Crystal record: Zr2AgAuCd4 (Amm2)

This crystal was derived from ZrAuZn2 (Cmcm; itself a constructed crystal) by replacing 50% of the Au by Ag in an ordered pattern, then replacing Zn by Cd.

How was it computed?
Structure relaxed by r2SCAN in a DFT program. Relaxed separately: the hybrid HSE06, PBEsol and the machine-learned potential MACE-MPA-0.

Computing times, on virtual CPUs of a shared AMD EPYC server
Method | k-points | One run
r2SCAN | 9×8×8 | 2.6 min on 1 CPU
PBEsol | 9×8×8 | 2.5 min on 1 CPU
HSE06 | 7×7×7 | 95 s on 12 CPUs
MACE-MPA-0 | n/a | under 1 s on 1 CPU
One run is the wall time to compute the 8-atom cell from scratch, at fixed geometry with those k-points, plus any analysis of its bands, orbitals and charges, which differs between methods.

HSE06 tends to make a metal's bands too wide and its moments too large, so a GGA is often nearer to measurement. The density of states is a broadened average over interpolated bands, and can be 20% or more from the value at the Fermi level itself.

Where are the atoms?
The crystal is orthorhombic, Amm2 (No. 38), with a = 4.584 Å, b = 7.000 Å, c = 10.104 Å. Its sites are Cd 4d (0, 0.210, 0.4009), 4e (1/2, 0.286, 0.0983); Zr 2a (0, 0, 0.1243), 2b (1/2, 0, 0.8718); Au 2a (0, 0, 0.6911); Ag 2b (1/2, 0, 0.3144).

What does the calculation predict?
Method | Formation energy (eV/atom) | Volume per atom (Å³) | Bulk modulus (GPa) | Density of states at E_F (states/eV per atom)
r2SCAN | −0.186 | 20.26 | n/a | 0.51
HSE06 | −0.168 | 20.46 | n/a | 0.44
PBEsol | −0.190 | 19.59 | n/a | 0.53
MACE-MPA-0 | −0.157 | 20.89 | 80 | n/a

It has no band gap in r2SCAN, and the states at the Fermi level are mainly Zr d. It has none in HSE06 either.

What is known of its stability?
At 0 K, MACE-MPA-0 finds a vibration that is very soft or unstable.